Relaxed structures: amorphous Zr65Hf35 oxynitride with 30% N

A learned potential made each cell by melting and quenching, and DFT then relaxed it at 0 K.

A cell of the glass, with its volume free (Hf13N20O46Zr25), relaxed in r2SCAN+rVV10:
104
Lattice="10.9431 0 0 0 10.9431 0 0 0 10.9431" pbc="T T T"
N 0.902 4.894 0.003
Zr 10.509 8.493 0.027
N 8.967 3.663 0.167
Hf 6.803 10.284 0.336
O 2.589 1.885 0.406
O 9.314 6.655 0.362
O 6.434 5.62 0.468
O 10.554 1.658 0.628
Zr 6.932 3.514 0.62
O 6.494 8.249 0.648
O 2.892 10.196 0.568
N 3.634 4.505 0.736
O 8.731 9.859 0.742
O 1.552 7.887 0.949
N 0.446 10.14 1.044
Zr 2.21 5.959 1.196
Zr 4.142 0.871 1.364
N 5.356 2.573 1.817
Zr 9.76 2.931 2.043
O 5.882 10.88 2.065
O 10.141 8.311 2.229
Hf 5.845 7.271 2.307
Hf 9.81 10.361 2.317
Zr 1.946 9.414 2.433
O 7.833 3.555 2.632
Zr 9.497 6.46 2.621
Hf 4.119 3.995 2.836
O 10.54 4.703 2.774
N 3.925 8.248 2.764
O 8.803 1.153 2.912
N 3.206 0.047 3.101
N 2.326 5.397 3.209
N 7.628 6.505 3.25
Zr 6.715 1.86 3.301
O 2.665 2.687 3.367
O 6.467 8.765 3.528
N 4.981 5.799 3.595
O 0.009 2.331 3.78
O 0.591 10.657 3.816
O 1.526 8.18 4.041
Zr 4.778 9.859 4.005
Hf 1.13 4.03 4.198
O 5.58 3.304 4.331
Zr 3.248 7.005 4.312
O 9.211 9.88 4.284
O 6.265 0.308 4.46
Zr 2.219 1.065 4.627
Zr 6.701 5.13 4.603
O 9.805 7.206 4.62
Zr 7.94 8.298 4.889
Zr 9.636 1.014 4.991
Hf 0.084 8.888 5.327
N 7.969 2.038 5.545
O 3.967 0.416 5.612
O 0.069 4.767 5.721
N 4.31 8.572 5.685
O 6.69 7.015 5.763
N 2.322 3.178 5.918
O 8.372 4.892 5.966
O 1.699 10.283 6.194
O 0.168 1.72 6.255
O 3.401 6.005 6.334
Zr 6.345 0.625 6.429
O 7.282 9.79 6.442
O 5.76 4.929 6.572
N 0.741 7.454 6.61
O 10.069 10.472 6.562
O 9.097 8.143 6.734
Hf 9.821 6.222 6.761
Zr 4.014 3.862 6.884
Zr 5.138 6.976 6.986
Hf 7.748 3.341 7.129
Hf 3.523 9.918 7.092
O 5.638 2.515 7.345
Zr 0.58 3.412 7.313
Zr 0.649 0.332 7.774
O 5.016 0.017 7.948
Zr 1.899 6.661 7.913
Hf 8.659 9.834 8.065
N 7.699 1.045 8.193
O 0.294 5.35 8.211
O 3.554 8.093 8.247
N 9.441 3.316 8.319
O 8.638 6.003 8.63
N 3.315 4.642 8.69
N 1.185 2.171 8.913
O 5.895 6.698 8.891
O 2.225 10.402 8.9
Hf 5.938 1.487 9.248
N 10.272 10.92 9.295
O 9.305 8.352 9.361
O 7.078 9.346 9.375
O 1.124 7.874 9.487
Hf 9.153 1.78 9.772
O 5.807 3.508 9.797
Zr 9.922 4.998 9.923
Zr 7.548 7.36 9.961
Hf 4.804 5.366 10.147
Zr 2.239 3.558 10.214
Zr 2.835 8.662 10.208
O 5.036 0.202 10.543
Zr 1.181 0.56 10.694
N 7.371 1.451 10.848
O 3.772 7.002 10.846

A cell of the glass, with its volume free (Hf12N18O43Zr23), relaxed in r2SCAN+rVV10:
96
Lattice="10.6001 0 0 0 10.6001 0 0 0 10.6001" pbc="T T T"
O 3.039 6.07 0.305
Hf 3.854 8.009 0.423
Zr 4.883 5.049 0.515
O 10.247 5.225 0.526
Zr 8.332 5.602 0.65
O 0.528 10.447 0.562
Hf 2.409 2.692 0.698
O 8.47 10.052 0.689
N 5.672 0.789 1.019
Zr 9.385 1.227 1.044
O 0.308 2.642 1.163
O 6.751 4.446 1.339
N 4.178 3.314 1.52
Zr 1.314 6.346 1.606
O 2.435 0.951 1.867
O 10.496 8.33 1.933
Zr 7.256 8.725 1.865
Zr 6.229 2.443 2.051
O 1.797 4.391 2.245
N 5.217 8.778 2.225
N 2.572 8.05 2.348
Zr 4.238 0.124 2.402
N 7.981 6.815 2.375
O 4.446 5.798 2.502
O 8.046 1.6 2.624
Hf 1.23 9.922 2.678
O 10.371 0.774 2.902
O 9.119 4.255 2.936
Zr 0.151 3.135 3.328
Hf 3.594 4.089 3.352
Hf 4.302 7.488 3.525
O 5.089 1.528 3.604
O 0.567 6.411 3.578
Hf 9.551 7.654 3.628
O 5.94 3.826 3.676
Zr 7.499 5.164 3.721
N 7.955 9.141 3.837
O 2.735 10.42 4.113
O 2.033 2.921 4.274
Zr 8.814 0.462 4.453
O 2.875 5.708 4.646
O 5.938 6.544 4.605
N 0.248 9.016 4.644
O 10.127 2.026 5.001
O 8.64 6.523 5.117
Hf 1.687 7.468 5.05
O 4.123 3.84 5.33
O 10.547 4.462 5.362
O 7.193 1.244 5.488
Hf 5.963 2.778 5.466
O 7.644 4.181 5.538
N 3.691 7.85 5.566
Hf 7.081 7.985 5.616
Zr 2.781 0.896 5.919
Zr 1.838 4.254 5.995
N 5.941 9.538 6.119
Zr 4.588 5.68 6.213
N 9.128 0.128 6.573
O 4.511 1.722 6.607
Zr 9.203 5.023 6.711
O 1.133 0.071 6.886
N 0.978 7.196 6.886
Zr 10.31 8.98 6.88
Hf 10.373 1.728 7.016
N 1.937 2.513 6.997
O 5.751 3.927 7.201
O 5.84 6.961 7.255
Zr 4.39 8.687 7.309
Zr 7.173 10.549 7.319
N 8.277 8.276 7.378
N 3.146 5.065 7.527
O 3.381 10.358 7.717
N 9 3.163 7.751
Hf 3.843 3.103 8.077
O 0.218 5.018 8.082
O 6.418 1.427 8.599
Zr 1.865 6.277 8.726
Zr 7.209 3.396 8.841
O 3.411 7.65 8.849
O 0.252 9.351 8.806
Zr 7.094 7.37 8.888
O 5.97 9.354 8.887
O 0.285 1.659 9.135
N 7.844 5.411 9.117
Zr 1.864 0.159 9.179
N 3.287 1.753 9.602
Zr 10.408 3.659 9.619
O 5.183 3.829 9.575
Hf 4.944 0.42 9.798
O 1.82 4.035 9.828
O 0.924 7.301 10.347
O 8.485 2.802 10.498
N 3.378 9.848 10.496
O 5.655 6.992 10.583
O 8.325 7.662 10.559
Zr 10.095 8.774 10.552

A cell of the glass, with its volume free (Hf14N20O46Zr24), relaxed in r2SCAN+rVV10:
104
Lattice="10.9435 0 0 0 10.9435 0 0 0 10.9435" pbc="T T T"
Zr 6.049 0.903 0.152
N 1.605 0.751 0.272
O 9.8 1.629 0.325
O 5.949 5.7 0.355
O 7.74 7.77 0.487
O 2.744 8.974 0.582
O 3.168 6.127 0.917
Zr 10.155 3.533 1.045
Zr 10.517 10.81 1.051
O 3.333 2.965 1.19
O 8.559 4.946 1.236
O 5.165 7.967 1.238
O 4.111 0.194 1.28
Hf 2.022 4.636 1.658
O 6.464 10.142 1.678
N 10.014 8.412 1.778
O 6.296 1.874 1.915
O 0.269 5.494 2.15
O 8.842 10.93 2.123
Zr 5.042 6.122 2.217
Hf 7.999 8.798 2.237
Zr 2.326 1.091 2.281
Zr 4.483 9.462 2.413
N 0.972 2.87 2.646
O 9.129 3.115 2.801
O 0.49 0.142 3.007
Hf 5.01 2.934 3.046
O 7.191 7.064 3.13
N 6.055 4.635 3.157
Hf 10.772 7.129 3.238
Zr 8.039 4.962 3.343
Zr 7.077 0.445 3.401
N 3.257 4.889 3.422
O 1.691 7.764 3.472
O 2.895 10.315 3.518
Zr 10.249 1.761 3.735
O 4.593 7.519 3.795
N 3.33 2.006 3.875
N 7.962 9.381 4.2
N 5.462 10.087 4.156
O 9.667 5.798 4.401
Hf 2.008 3.471 4.473
N 5.926 1.862 4.573
Zr 2.924 6.593 4.666
N 8.612 1.009 4.778
Zr 1.384 9.729 4.882
Zr 6.473 8.214 5.006
O 10.592 8.382 5.04
Zr 4.295 0.527 5.092
O 8.147 3.825 5.131
N 0.196 2.671 5.348
N 1.286 5.424 5.598
Zr 9.029 10.217 5.851
O 2.415 0.297 5.963
Zr 9.922 4.265 6.04
N 7.121 6.439 6.1
N 2.172 8.255 6.072
Zr 7.381 2.123 6.158
O 2.835 2.933 6.437
N 0.093 10.646 6.436
N 3.96 6.085 6.592
Hf 0.452 7.148 6.598
O 7.68 8.904 6.706
O 5.164 8.819 6.929
Zr 1.034 1.616 6.988
Zr 5.812 5.301 7.029
O 5.205 0.61 7.064
O 5.839 3.283 7.231
O 9.858 5.884 7.293
N 8.046 0.51 7.378
Hf 2.423 4.811 7.419
O 8.806 3.099 7.469
Hf 3.531 7.952 7.574
Hf 8.209 7.156 7.737
O 0.605 3.784 7.859
O 10.134 8.359 7.926
Hf 4.288 2.143 8.034
Zr 6.571 10.158 8.12
N 1.594 6.474 8.338
Zr 0.295 10.004 8.433
O 10.687 1.054 8.638
O 2.384 1.236 8.569
O 6.678 5.949 8.756
O 3.403 3.832 8.923
O 2.223 9.251 8.926
O 7.398 8.479 9.09
Zr 8.809 1.793 9.166
Zr 10.892 5.192 9.301
O 4.122 7.215 9.413
O 9.032 6.251 9.613
O 7.488 0.262 9.84
N 4.434 1.443 9.94
O 5.176 9.747 9.862
O 9.451 3.789 9.974
O 7.075 2.803 10.206
O 10.223 9.749 10.244
Hf 2.414 2.557 10.345
Zr 5.942 7.69 10.337
Hf 3.214 10.58 10.301
Zr 7.519 4.748 10.42
Hf 2.383 7.344 10.476
O 0.412 6.862 10.638
Hf 9.62 7.884 10.73
N 1.03 4.05 10.805

A cell of the glass, with its volume free (Hf12N18O43Zr23), relaxed in r2SCAN+rVV10:
96
Lattice="10.5466 0 0 0 10.5466 0 0 0 10.5466" pbc="T T T"
Zr 1.653 5.358 0.04
Zr 7.487 5.935 0.163
O 1.932 9.221 0.357
O 9.455 9.752 0.399
N 1.188 2.329 0.488
Zr 4.652 3.619 0.685
N 6.046 7.292 1.013
Zr 7.404 8.917 1.033
Zr 2.006 0.599 1.073
Zr 4.045 8.212 1.183
O 3.822 1.608 1.288
O 9.023 7.212 1.333
Zr 0.212 8.38 1.306
O 0.147 4.946 1.43
Zr 10.215 2.921 1.609
O 3.004 4.713 1.586
O 5.556 9.959 1.602
O 7.557 5.239 2.108
O 5.795 2.661 2.185
O 1.954 7.455 2.27
O 3.209 9.979 2.396
O 8.893 1.414 2.453
O 0.687 10.102 2.557
Zr 9.584 5.919 2.927
O 4.261 7.32 2.962
Zr 4.551 0.913 3.123
Zr 6.12 6.443 3.118
O 7.293 8.336 3.09
Zr 7.44 2.63 3.317
O 0.852 2.129 3.436
O 9.227 3.865 3.382
Zr 2.821 5.752 3.351
O 4.715 4.932 3.544
O 10.191 7.861 3.467
Zr 2.148 8.934 3.902
O 6.407 0.843 4.017
Zr 10.08 0.597 4.06
O 0.843 5.533 4.11
N 3.679 2.003 4.625
Zr 6.307 9.287 4.582
O 6.822 4.139 4.673
N 4.124 9.709 4.735
O 8.639 6.152 4.857
O 2.631 7.24 5.044
O 8.41 9.912 5.019
O 8.463 2.104 5.116
N 5.815 7.28 5.107
Hf 1.67 2.717 5.307
Zr 4.879 3.706 5.317
O 2.852 4.493 5.308
N 0.65 9.533 5.289
Hf 9.544 8.179 5.367
Hf 9.042 4.137 5.49
O 0.141 1.414 5.791
Hf 4.166 0.682 6.291
Hf 1.499 5.808 6.259
Zr 4.176 8.008 6.381
Hf 7.568 0.862 6.506
N 0.297 4.039 6.462
Zr 6.842 6.145 6.533
N 5.714 2.083 6.627
N 5.975 9.925 6.664
O 0.012 7.06 6.789
N 2.431 1.688 7.026
O 8.14 7.686 7.03
Hf 0.95 0.111 7.114
N 5.181 4.742 7.103
N 8.008 4.417 7.218
O 2.99 9.572 7.282
N 2.83 6.712 7.66
N 8.693 10.117 7.802
N 5.611 7.295 7.886
O 8.027 2.075 8.177
Zr 6.297 3.306 8.195
Hf 6.893 8.967 8.274
O 0.593 9.163 8.434
O 0.129 1.554 8.55
Hf 9.529 3.718 8.547
Hf 4.445 5.836 8.733
Zr 9.747 7.544 8.697
Zr 2.012 2.455 9.009
O 0.851 4.294 9.07
Zr 2.381 8.381 9.05
O 9.038 5.558 9.343
Hf 8.89 0.657 9.523
O 3.272 4.089 9.61
O 2.91 0.745 9.677
O 5.298 2.262 9.723
O 7.905 7.825 9.719
O 4.352 9.128 9.779
N 6.95 10.377 9.922
N 5.907 4.775 9.997
N 0.693 7.142 10.059
Hf 5.007 0.389 10.381
O 9.036 2.779 10.423
O 3.343 6.788 10.354

A cell of the glass, with its volume free (Hf13N20O46Zr25), relaxed in r2SCAN+rVV10:
104
Lattice="10.9535 0 0 0 10.9535 0 0 0 10.9535" pbc="T T T"
N 4.989 2.234 0.173
Zr 1.474 0.162 0.259
Zr 4.515 5.643 0.326
O 9.358 9.303 0.26
Hf 6.868 3.044 0.417
N 7.335 0.894 0.458
Hf 0.204 5.883 0.484
O 6.21 9.201 0.537
O 10.451 1.419 0.619
O 2.588 9.208 0.759
O 0.062 3.9 1.047
Zr 7.871 7.97 0.954
O 2.448 1.855 1.052
O 3.208 4.289 1.142
O 9.349 6.55 1.246
O 5.711 4.371 1.536
O 4.641 -0.001 1.647
Hf 4.114 2.644 2.018
O 4.325 7.007 2.029
O 0.766 10.505 2.15
N 8.177 3.571 2.159
O 0.854 6.968 2.155
Zr 3.972 9.104 2.27
Zr 10.071 2.648 2.365
Zr 7.043 10.92 2.355
O 7.024 7.003 2.644
N 8.46 9.382 2.652
Zr 10.472 8.797 2.904
Zr 8.681 5.582 3.038
O 8.491 1.198 3.239
O 5.882 1.457 3.332
Zr 5.306 5.802 3.411
N 10.533 4.611 3.53
O 5.787 9.662 3.546
O 4.935 3.753 3.749
Hf 1.525 0.427 3.796
O 3.175 1.796 3.834
Hf 7.205 2.963 3.946
N 3.081 9.905 3.939
N 0.119 1.909 4.01
Hf 1.142 6.042 3.964
N 9.438 7.385 4.048
O 2.96 5.306 4.254
N 7.16 4.997 4.383
Zr 7.412 8.462 4.38
Zr 4.618 0.27 4.622
O 10.935 10.153 4.556
O 1.01 7.823 4.811
O 5.578 7.116 4.921
Zr 9.418 0.607 5.076
N 8.745 2.777 5.348
Zr 3.591 3.467 5.283
Zr 10.679 3.564 5.283
N 7.846 10.271 5.552
O 4.892 2.059 5.933
O 0.133 5.604 5.939
O 1.691 3.242 5.992
Hf 9.99 7.329 6.066
Hf 6.654 5.914 6.233
O 7.934 7.474 6.164
Zr 1.591 9.233 6.224
N 2.165 0.324 6.37
O 5.083 10.395 6.391
O 4.845 4.637 6.601
O 10.295 1.36 6.823
N 10.813 8.857 7.147
O 7.157 1.744 7.259
O 7.948 4.694 7.297
Zr 6.954 10.705 7.403
Hf 1.317 1.875 7.453
Hf 8.753 2.821 7.525
O 2.181 6.38 7.493
O 10.721 3.658 7.834
Hf 3.771 0.034 7.879
O 2.848 9.103 7.851
Zr 5.285 2.932 8.05
O 9.64 6.603 8.027
N 6.064 6.609 8.106
N 3.305 2.276 8.153
Zr 4.013 5.953 8.172
Hf 0.549 5.616 8.287
O 5.481 1.029 8.71
O 8.492 10.262 8.729
O 5.554 9.726 8.8
Zr 10.009 8.582 9.095
Zr 7.918 5.7 9.177
O 9.167 2.013 9.369
O 7.06 3.728 9.5
N 4.373 4.446 9.455
O 1.179 1.781 9.565
Zr 5.874 7.971 9.61
O 8.087 7.731 9.746
Zr 2.17 8.553 9.777
N 0.533 9.969 9.823
N 1.364 4.527 9.868
N 0.57 7.177 9.866
N 3.954 7.22 9.913
O 3.303 10.851 9.922
O 9.608 4.933 10.074
Zr 2.867 3.076 10.187
Hf 10.694 3.128 10.156
Zr 9.074 0.246 10.48
Zr 5.3 0.189 10.657
O 6.527 6.322 10.9

A cell of the glass, with its volume free (Hf14N20O46Zr24), relaxed in r2SCAN+rVV10:
104
Lattice="11.0346 0 0 0 11.0346 0 0 0 11.0346" pbc="T T T"
Zr 1.279 7.584 0.087
Zr 1.998 2.539 0.151
O 4.311 10.293 0.209
N 8.803 3.068 0.531
O 5.007 7.356 0.582
N 0.202 9.391 0.552
Zr 9.174 9.568 0.802
O 2.589 6.081 0.898
O 6.83 9.877 1.04
O 10.834 6.049 1.136
Zr 2.398 10.46 1.119
O 0.234 3.491 1.216
Hf 6.954 3.68 1.226
Zr 5.603 0.627 1.422
O 3.787 1.519 1.567
Zr 10.103 1.763 1.564
O 1.048 1.084 1.703
O 2.53 3.656 1.814
N 8.45 7.99 1.83
O 4.913 4.887 1.884
O 2.329 8.414 1.899
O 8.933 0.111 2.248
Zr 1.244 5.063 2.363
O 7.749 5.13 2.448
Hf 3.839 7.022 2.419
N 6.169 2.343 2.722
Hf 9.37 6.463 2.701
Hf 4.117 3.278 2.944
Hf 6.923 8.842 2.952
O 2.632 10.635 3.141
O 5.541 10.424 3.16
N 5.637 7.338 3.369
O 10.307 1.971 3.561
O 10.775 7.765 3.628
N 2.679 5.841 3.785
Zr 1.372 1.193 3.906
O 10.897 5.001 3.93
Zr 1.399 8.931 3.931
Hf 9.302 0.313 4.235
Hf 6.581 5.73 4.179
N 0.105 10.466 4.26
N 2.642 2.82 4.428
O 3.419 8.386 4.354
O 8.078 9.611 4.399
O 5.192 4.175 4.537
N 8.406 6.783 4.532
Zr 6.5 2.55 4.791
Zr 4.303 10.305 4.798
O 7.765 4.107 5.1
O 7.846 1.158 5.387
O 4.966 1.31 5.387
Zr 9.629 8.368 5.373
Zr 1.357 4.293 5.524
Zr 3.616 6.714 5.559
N 2.562 11.01 5.567
Hf 9.244 5.276 5.843
N 0.746 1.727 6.005
O 5.561 6.455 6.028
O 0.928 8.632 5.974
O 5.64 9.672 6.188
O 9.54 10.383 6.226
Zr 3.151 1.789 6.359
Zr 0.558 10.785 6.517
N 10.704 4.21 6.649
O 2.095 5.973 6.736
Zr 7.477 10.536 6.7
O 10.13 6.998 6.753
O 3.623 8.093 7.094
N 7.82 8.545 7.13
N 2.236 3.381 7.31
O 7.998 5.793 7.312
Hf 5.831 7.914 7.444
Hf 0.149 2.677 7.811
Zr 1.65 7.911 7.932
O 6.362 3.3 8.016
O 1.847 10.202 8.018
O 10.626 0.743 8.306
O 4.132 1.128 8.283
O 7.479 0.481 8.388
Zr 8.98 7.563 8.51
O 10.756 8.747 8.615
Hf 2.29 4.785 8.774
O 9.08 3.306 8.934
Hf 7.478 4.775 8.889
O 3.835 6.069 9.049
O 5.315 9.321 8.95
O 6.636 7.009 9.143
Hf 3.533 10.412 9.243
O 1.023 6.408 9.336
Zr 5.178 2.57 9.418
N 0.765 3.525 9.694
Zr 0.402 10.451 9.696
Zr 8.331 1.586 9.785
O 9.044 5.87 9.822
N 2.334 8.753 9.905
O 8.321 8.878 10.096
N 3.5 3.633 10.165
N 2.064 0.556 10.354
N 6.214 4.445 10.496
Zr 6.227 8.581 10.567
Zr 10.217 4.425 10.666
O 9.745 0.508 10.799
N 6.447 1.673 10.837
Hf 4.49 5.457 10.831
